Relaxed structures: CrZn6

In CrZn6, one Zn atom in 24 (site 1 of 2) was replaced by Li, Ni or Au. All runs used one cell of 28 atoms, in which the atoms and the lattice relaxed.

CrZn6 (I4/mmm), spin-polarized, relaxed in r2SCAN:
{"group": "I4/mmm", "cell": {"a": 5.327, "c": 7.535}, "sites": [["Cr", "2a", 0, 0, 0], ["Zn", "4c", 0, 0.5, 0], ["Zn", "8f", 0.25, 0.25, 0.25]]}

CrZn6 (I4/mmm), spin-polarized, relaxed in HSE06:
{"group": "I4/mmm", "cell": {"a": 5.446, "c": 7.712}, "sites": [["Cr", "2a", 0, 0, 0], ["Zn", "4c", 0, 0.5, 0], ["Zn", "8f", 0.25, 0.25, 0.25]]}

Li substituting for Zn (site 1 of 2) in CrZn6 (I4/mmm), 1 in 24, spin-polarized, relaxed in r2SCAN:
{"group": "Fmmm", "cell": {"a": 10.61, "b": 10.732, "c": 15.112}, "sites": [["Cr", "8d", 0.25, 0, 0.25], ["Cr", "8h", 0, 0.2463, 0.5], ["Li", "4a", 0, 0, 0], ["Zn", "4b", 0, 0, 0.5], ["Zn", "8e", 0.25, 0.25, 0], ["Zn", "8f", 0.25, 0.25, 0.25], ["Zn", "8i", 0, 0, 0.2477], ["Zn", "32p", 0.124, 0.1264, 0.1251], ["Zn", "32p", 0.1255, 0.1236, 0.3744]]}

Li substituting for Zn (site 1 of 2) in CrZn6 (I4/mmm), 1 in 24, spin-polarized, relaxed in PBEsol:
{"group": "Fmmm", "cell": {"a": 10.478, "b": 10.593, "c": 14.828}, "sites": [["Cr", "8d", 0.25, 0, 0.25], ["Cr", "8h", 0, 0.2454, 0.5], ["Li", "4a", 0, 0, 0], ["Zn", "4b", 0, 0, 0.5], ["Zn", "8e", 0.25, 0.25, 0], ["Zn", "8f", 0.25, 0.25, 0.25], ["Zn", "8i", 0, 0, 0.2486], ["Zn", "32p", 0.1243, 0.1252, 0.1248], ["Zn", "32p", 0.1262, 0.1233, 0.3741]]}

Li substituting for Zn (site 1 of 2) in CrZn6 (I4/mmm), 1 in 24, spin-polarized, relaxed in HSE06:
{"group": "Fmmm", "cell": {"a": 10.823, "b": 10.957, "c": 15.49}, "sites": [["Cr", "8d", 0.25, 0, 0.25], ["Cr", "8h", 0, 0.2465, 0.5], ["Li", "4a", 0, 0, 0], ["Zn", "4b", 0, 0, 0.5], ["Zn", "8e", 0.25, 0.25, 0], ["Zn", "8f", 0.25, 0.25, 0.25], ["Zn", "8i", 0, 0, 0.2471], ["Zn", "32p", 0.124, 0.1262, 0.1246], ["Zn", "32p", 0.1252, 0.1238, 0.3742]]}

Ni substituting for Zn (site 1 of 2) in CrZn6 (I4/mmm), 1 in 24, spin-polarized, relaxed in r2SCAN:
{"group": "Fmmm", "cell": {"a": 10.576, "b": 10.662, "c": 15.04}, "sites": [["Cr", "8c", 0, 0.25, 0.25], ["Cr", "8g", 0.2492, 0, 0], ["Ni", "4a", 0, 0, 0], ["Zn", "4b", 0, 0, 0.5], ["Zn", "8e", 0.25, 0.25, 0], ["Zn", "8f", 0.25, 0.25, 0.25], ["Zn", "8i", 0, 0, 0.2494], ["Zn", "32p", 0.1203, 0.1252, 0.1199], ["Zn", "32p", 0.1266, 0.1246, 0.3739]]}

Ni substituting for Zn (site 1 of 2) in CrZn6 (I4/mmm), 1 in 24, spin-polarized, relaxed in PBEsol:
{"group": "Fmmm", "cell": {"a": 10.447, "b": 10.513, "c": 14.805}, "sites": [["Cr", "8c", 0, 0.25, 0.25], ["Cr", "8g", 0.2487, 0, 0.5], ["Ni", "4b", 0, 0, 0.5], ["Zn", "4a", 0, 0, 0], ["Zn", "8e", 0.25, 0.25, 0], ["Zn", "8f", 0.25, 0.25, 0.25], ["Zn", "8i", 0, 0, 0.2505], ["Zn", "32p", 0.1204, 0.1254, 0.3785], ["Zn", "32p", 0.1256, 0.1255, 0.1263]]}

Ni substituting for Zn (site 1 of 2) in CrZn6 (I4/mmm), 1 in 24, spin-polarized, relaxed in HSE06:
{"group": "Fmmm", "cell": {"a": 10.826, "b": 10.867, "c": 15.396}, "sites": [["Cr", "8c", 0, 0.25, 0.25], ["Cr", "8g", 0.2495, 0, 0.5], ["Ni", "4b", 0, 0, 0.5], ["Zn", "4a", 0, 0, 0], ["Zn", "8e", 0.25, 0.25, 0], ["Zn", "8f", 0.25, 0.25, 0.25], ["Zn", "8i", 0, 0, 0.2508], ["Zn", "32p", 0.1205, 0.1247, 0.3807], ["Zn", "32p", 0.1269, 0.1244, 0.1262]]}

Au substituting for Zn (site 1 of 2) in CrZn6 (I4/mmm), 1 in 24, spin-polarized, relaxed in r2SCAN:
{"group": "Fmmm", "cell": {"a": 10.674, "b": 10.698, "c": 15.165}, "sites": [["Au", "4a", 0, 0, 0], ["Cr", "8d", 0.25, 0, 0.25], ["Cr", "8h", 0, 0.2451, 0.5], ["Zn", "4b", 0, 0, 0.5], ["Zn", "8e", 0.25, 0.25, 0], ["Zn", "8f", 0.25, 0.25, 0.25], ["Zn", "8i", 0, 0, 0.2501], ["Zn", "32p", 0.1253, 0.1244, 0.3746], ["Zn", "32p", 0.1259, 0.1259, 0.1255]]}

Au substituting for Zn (site 1 of 2) in CrZn6 (I4/mmm), 1 in 24, spin-polarized, relaxed in PBEsol:
{"group": "Fmmm", "cell": {"a": 10.519, "b": 10.55, "c": 14.936}, "sites": [["Au", "4a", 0, 0, 0], ["Cr", "8d", 0.25, 0, 0.25], ["Cr", "8h", 0, 0.2449, 0.5], ["Zn", "4b", 0, 0, 0.5], ["Zn", "8e", 0.25, 0.25, 0], ["Zn", "8f", 0.25, 0.25, 0.25], ["Zn", "8i", 0, 0, 0.2502], ["Zn", "32p", 0.126, 0.1238, 0.3742], ["Zn", "32p", 0.1265, 0.1252, 0.1265]]}

Au substituting for Zn (site 1 of 2) in CrZn6 (I4/mmm), 1 in 24, spin-polarized, relaxed in HSE06:
{"group": "Fmmm", "cell": {"a": 10.884, "b": 10.901, "c": 15.539}, "sites": [["Au", "4a", 0, 0, 0], ["Cr", "8c", 0, 0.25, 0.25], ["Cr", "8g", 0.2459, 0, 0.5], ["Zn", "4b", 0, 0, 0.5], ["Zn", "8e", 0.25, 0.25, 0], ["Zn", "8f", 0.25, 0.25, 0.25], ["Zn", "8i", 0, 0, 0.2499], ["Zn", "32p", 0.1247, 0.126, 0.1243], ["Zn", "32p", 0.1251, 0.125, 0.3742]]}
